Relaxed structures from a DFT study of CH3C(CH)N adsorbed on Co(0001)

They can include metastable forms and reference structures, such as a clean host or a free molecule. Learned potentials proposed many of the starting structures, and made any amorphous part.

A slab (C3Co64H4N, net moment 102.5 μB), relaxed in rev-vdW-DF2 with the first 32 atoms held:
72
Lattice="9.913 0 0 -4.9565 8.5849 0 0 0 22.5" pbc="T T F"
Co 0 1.431 6
Co 2.478 1.431 6
Co 4.957 1.431 6
Co 7.435 1.431 6
Co -1.239 3.577 6
Co 1.239 3.577 6
Co 3.717 3.577 6
Co 6.196 3.577 6
Co -2.478 5.723 6
Co 0 5.723 6
Co 2.478 5.723 6
Co 4.957 5.723 6
Co -3.717 7.87 6
Co -1.239 7.87 6
Co 1.239 7.87 6
Co 3.717 7.87 6
Co 1.239 0.715 8.001
Co 3.717 0.715 8.001
Co 6.196 0.715 8.001
Co 8.674 0.715 8.001
Co 0 2.862 8.001
Co 2.478 2.862 8.001
Co 4.957 2.862 8.001
Co 7.435 2.862 8.001
Co -1.239 5.008 8.001
Co 1.239 5.008 8.001
Co 3.717 5.008 8.001
Co 6.196 5.008 8.001
Co -2.478 7.154 8.001
Co 0 7.154 8.001
Co 2.478 7.154 8.001
Co 4.957 7.154 8.001
Co 0.014 1.428 10.019
Co 2.476 1.419 10.011
Co 4.96 1.426 10.027
Co 7.446 1.425 10.03
Co -1.225 3.573 10.049
Co 3.728 3.58 10.047
Co 6.206 3.579 10.027
Co -2.469 5.718 10.049
Co -0.001 5.722 10.034
Co 2.494 5.716 10.049
Co 4.958 5.716 10.039
Co -3.714 7.861 10.038
Co -1.238 7.87 10.033
Co 1.244 7.862 10.023
Co 3.729 7.868 10.034
Co 1.241 3.567 10.063
Co 1.242 0.729 11.962
Co 3.718 0.725 11.964
Co 6.204 0.709 11.966
Co 8.693 0.732 11.971
Co 2.516 2.826 12.008
Co 4.997 2.84 11.965
Co 7.427 2.844 11.962
Co -1.244 5.003 12.016
Co 6.196 5.001 11.974
Co 1.209 5.096 12.023
Co 4.953 7.148 11.978
Co -2.481 7.16 11.977
Co -0.008 7.191 11.961
Co 2.492 7.196 11.962
Co -0.028 2.854 12.055
Co 3.743 5.006 12.096
N 2.503 4.186 13.258
C 0.128 4.127 13.495
C 1.408 4.552 14
H -0.725 4.43 14.139
H 2.451 6.063 15.113
C 1.597 5.383 15.235
H 0.694 5.966 15.462
H 1.808 4.722 16.092

A slab (C3Co64H4N, net moment 102.8 μB), relaxed in rev-vdW-DF2 with the first 32 atoms held:
72
Lattice="9.913 0 0 -4.9565 8.5849 0 0 0 22.5" pbc="T T F"
Co 0 1.431 6
Co 2.478 1.431 6
Co 4.957 1.431 6
Co 7.435 1.431 6
Co -1.239 3.577 6
Co 1.239 3.577 6
Co 3.717 3.577 6
Co 6.196 3.577 6
Co -2.478 5.723 6
Co 0 5.723 6
Co 2.478 5.723 6
Co 4.957 5.723 6
Co -3.717 7.87 6
Co -1.239 7.87 6
Co 1.239 7.87 6
Co 3.717 7.87 6
Co 1.239 0.715 8.001
Co 3.717 0.715 8.001
Co 6.196 0.715 8.001
Co 8.674 0.715 8.001
Co 0 2.862 8.001
Co 2.478 2.862 8.001
Co 4.957 2.862 8.001
Co 7.435 2.862 8.001
Co -1.239 5.008 8.001
Co 1.239 5.008 8.001
Co 3.717 5.008 8.001
Co 6.196 5.008 8.001
Co -2.478 7.154 8.001
Co 0 7.154 8.001
Co 2.478 7.154 8.001
Co 4.957 7.154 8.001
Co 0.002 1.423 10.029
Co 2.487 1.42 10.031
Co 4.96 1.427 10.034
Co 7.438 1.426 10.032
Co -1.238 3.582 10.044
Co 1.247 3.566 10.024
Co 3.723 3.584 10.049
Co 6.199 3.572 10.037
Co -2.474 5.719 10.045
Co 2.483 5.715 10.038
Co -3.713 7.864 10.036
Co -1.233 7.861 10.03
Co 3.726 7.859 10.029
Co 0.006 5.726 10.055
Co 4.951 5.713 10.054
Co 1.238 7.857 10.05
Co 1.242 0.716 11.974
Co 3.733 0.702 11.977
Co 6.196 0.721 11.972
Co 8.669 0.71 11.968
Co -0.006 2.822 11.957
Co 2.491 2.813 11.961
Co 4.959 2.865 11.978
Co 7.437 2.859 11.975
Co 1.207 4.92 12.017
Co -1.245 5.004 12.02
Co 6.198 5.001 11.974
Co -2.488 7.166 11.967
Co 2.487 7.221 12.005
Co 4.99 7.17 11.975
Co 3.756 4.984 12.089
Co -0.015 7.188 12.057
N 2.49 5.812 13.204
C 0.129 5.881 13.48
C 1.411 5.467 13.987
H -0.723 5.561 14.12
H 2.454 3.954 15.096
C 1.621 4.658 15.232
H 0.713 4.104 15.501
H 1.879 5.331 16.066

A slab (C3Co64H4N, net moment 102.8 μB), relaxed in rev-vdW-DF2 with the first 32 atoms held:
72
Lattice="9.913 0 0 -4.9565 8.5849 0 0 0 22.5" pbc="T T F"
Co 0 1.431 6
Co 2.478 1.431 6
Co 4.957 1.431 6
Co 7.435 1.431 6
Co -1.239 3.577 6
Co 1.239 3.577 6
Co 3.717 3.577 6
Co 6.196 3.577 6
Co -2.478 5.723 6
Co 0 5.723 6
Co 2.478 5.723 6
Co 4.957 5.723 6
Co -3.717 7.87 6
Co -1.239 7.87 6
Co 1.239 7.87 6
Co 3.717 7.87 6
Co 1.239 0.715 8.001
Co 3.717 0.715 8.001
Co 6.196 0.715 8.001
Co 8.674 0.715 8.001
Co 0 2.862 8.001
Co 2.478 2.862 8.001
Co 4.957 2.862 8.001
Co 7.435 2.862 8.001
Co -1.239 5.008 8.001
Co 1.239 5.008 8.001
Co 3.717 5.008 8.001
Co 6.196 5.008 8.001
Co -2.478 7.154 8.001
Co 0 7.154 8.001
Co 2.478 7.154 8.001
Co 4.957 7.154 8.001
Co 0.003 1.424 10.03
Co 2.49 1.433 10.036
Co 7.44 1.428 10.035
Co -1.238 3.576 10.032
Co 1.244 3.578 10.043
Co 3.726 3.575 10.038
Co -2.461 5.723 10.031
Co 0.014 5.719 10.04
Co 4.985 5.729 10.014
Co -3.705 7.875 10.03
Co -1.228 7.869 10.034
Co 1.249 7.866 10.045
Co 3.716 7.858 10.044
Co 4.965 1.44 10.053
Co 6.189 3.57 10.052
Co 2.478 5.711 10.056
Co 1.241 0.726 11.97
Co 3.721 0.684 11.971
Co 6.199 0.713 11.973
Co 8.668 0.704 11.97
Co -0.03 2.844 11.957
Co 2.419 2.837 12.012
Co 7.424 2.854 11.973
Co -1.229 4.998 11.978
Co 6.245 5.027 11.961
Co 3.816 5.105 12
Co 2.489 7.135 12.034
Co -2.47 7.155 11.974
Co -0.009 7.157 11.972
Co 4.993 7.183 11.965
Co 4.97 2.852 12.092
Co 1.178 4.986 12.06
N 3.646 3.621 13.195
C 2.432 5.621 13.431
C 2.692 4.277 13.929
H 2.254 6.381 14.215
H 2.276 2.675 15.3
C 2.267 3.773 15.276
H 1.262 4.138 15.524
H 2.972 4.141 16.042

A slab (C3Co64H4N, net moment 102.8 μB), relaxed in rev-vdW-DF2 with the first 32 atoms held:
72
Lattice="9.913 0 0 -4.9565 8.5849 0 0 0 22.5" pbc="T T F"
Co 0 1.431 6
Co 2.478 1.431 6
Co 4.957 1.431 6
Co 7.435 1.431 6
Co -1.239 3.577 6
Co 1.239 3.577 6
Co 3.717 3.577 6
Co 6.196 3.577 6
Co -2.478 5.723 6
Co 0 5.723 6
Co 2.478 5.723 6
Co 4.957 5.723 6
Co -3.717 7.87 6
Co -1.239 7.87 6
Co 1.239 7.87 6
Co 3.717 7.87 6
Co 1.239 0.715 8.001
Co 3.717 0.715 8.001
Co 6.196 0.715 8.001
Co 8.674 0.715 8.001
Co 0 2.862 8.001
Co 2.478 2.862 8.001
Co 4.957 2.862 8.001
Co 7.435 2.862 8.001
Co -1.239 5.008 8.001
Co 1.239 5.008 8.001
Co 3.717 5.008 8.001
Co 6.196 5.008 8.001
Co -2.478 7.154 8.001
Co 0 7.154 8.001
Co 2.478 7.154 8.001
Co 4.957 7.154 8.001
Co 2.487 1.426 10.03
Co -1.217 3.572 10.04
Co 1.24 3.562 10.044
Co 6.189 3.575 10.03
Co -2.473 5.717 10.02
Co 0.013 5.722 10.027
Co 2.483 5.705 10.033
Co 4.958 5.721 10.029
Co -3.713 7.864 10.029
Co -1.227 7.863 10.032
Co 1.256 7.864 10.014
Co 3.718 7.861 10.014
Co 0.004 1.428 10.064
Co 4.973 1.423 10.056
Co 7.44 1.427 10.057
Co 3.728 3.563 10.051
Co 8.68 0.648 12.035
Co 1.271 0.697 11.971
Co 3.711 0.704 11.972
Co 2.48 2.849 11.975
Co 4.993 2.853 12.03
Co 7.407 3.013 12.027
Co 1.231 4.995 11.973
Co 3.723 4.998 11.973
Co -1.231 5.058 11.96
Co 6.188 5.053 11.966
Co 2.476 7.129 11.951
Co -2.474 7.157 11.965
Co 0.014 7.165 11.968
Co 4.955 7.162 11.963
Co 6.17 0.676 12.054
Co 0 2.851 12.092
N 8.627 2.102 13.244
C 6.285 2.041 13.45
C 7.578 1.573 13.94
H 5.543 2.28 14.234
H 8.766 0.407 15.3
C 7.783 0.895 15.263
H 6.996 0.151 15.443
H 7.738 1.649 16.067
